Relaxed crystal structures

Sr(N3)2 (I4/mcm), relaxed in r2SCAN:
{"group": "I4/mcm", "cell": {"a": 6.3, "c": 10.696}, "sites": [["Sr", "4a", 0, 0, 0.25], ["N", "8h", 0.2007, 0.7007, 0], ["N", "16l", 0.2008, 0.7008, 0.1097]]}

Sr(N3)2 (C2/m), relaxed in r2SCAN:
{"group": "C2/m", "cell": {"a": 8.885, "b": 8.868, "c": 6.371, "beta": 125.24}, "sites": [["Sr", "4g", 0, 0.2487, 0], ["N", "4h", 0, 0.3019, 0.5], ["N", "4i", 0.0679, 0, 0.2957], ["N", "4i", 0.2011, 0, 0.5068], ["N", "4i", 0.335, 0, 0.7173], ["N", "8j", 0.1351, 0.3016, 0.7096]]}

Ba(N3)2 (R-3m), relaxed in r2SCAN:
{"group": "R-3m", "cell": {"a": 4.908, "c": 18.321}, "sites": [["Ba", "3a", 0, 0, 0], ["N", "6c", 0, 0, 0.149], ["N", "6c", 0, 0, 0.2119], ["N", "6c", 0, 0, 0.277]]}

Sr(N3)2 (R-3m), relaxed in r2SCAN:
{"group": "R-3m", "cell": {"a": 4.745, "c": 17.412}, "sites": [["Sr", "3a", 0, 0, 0], ["N", "6c", 0, 0, 0.1459], ["N", "6c", 0, 0, 0.2121], ["N", "6c", 0, 0, 0.2804]]}

Ca(N3)2 (C2/c), relaxed in r2SCAN:
{"group": "C2/c", "cell": {"a": 6.157, "b": 6.079, "c": 10.879, "beta": 98.5}, "sites": [["Ca", "4e", 0, 0.1851, 0.25], ["N", "8f", 0.2322, -0.001, 0.433], ["N", "8f", 0.2523, 0.0053, 0.5407], ["N", "8f", 0.2744, 0.0106, 0.6505]]}

CuN3 (Cmcm), relaxed in r2SCAN:
{"group": "Cmcm", "cell": {"a": 3.326, "b": 10.556, "c": 5.535}, "sites": [["Cu", "4c", 0, 0.0208, 0.25], ["N", "4c", 0, 0.197, 0.25], ["N", "4c", 0, 0.3063, 0.25], ["N", "4c", 0, 0.4199, 0.25]]}

Sr(N3)2 (I41/amd), relaxed in r2SCAN:
{"group": "I4_1/amd", "origin": 2, "cell": {"a": 9.078, "c": 5.313}, "sites": [["Sr", "4a", 0, 0.75, 0.125], ["N", "8d", 0, 0, 0.5], ["N", "16h", 0, 0.0205, 0.2819]]}

Cd(N3)2 (R-3m), relaxed in r2SCAN:
{"group": "R-3m", "cell": {"a": 4.724, "c": 15.274}, "sites": [["Cd", "3a", 0, 0, 0], ["N", "6c", 0, 0, 0.1417], ["N", "6c", 0, 0, 0.2173], ["N", "6c", 0, 0, 0.2944]]}
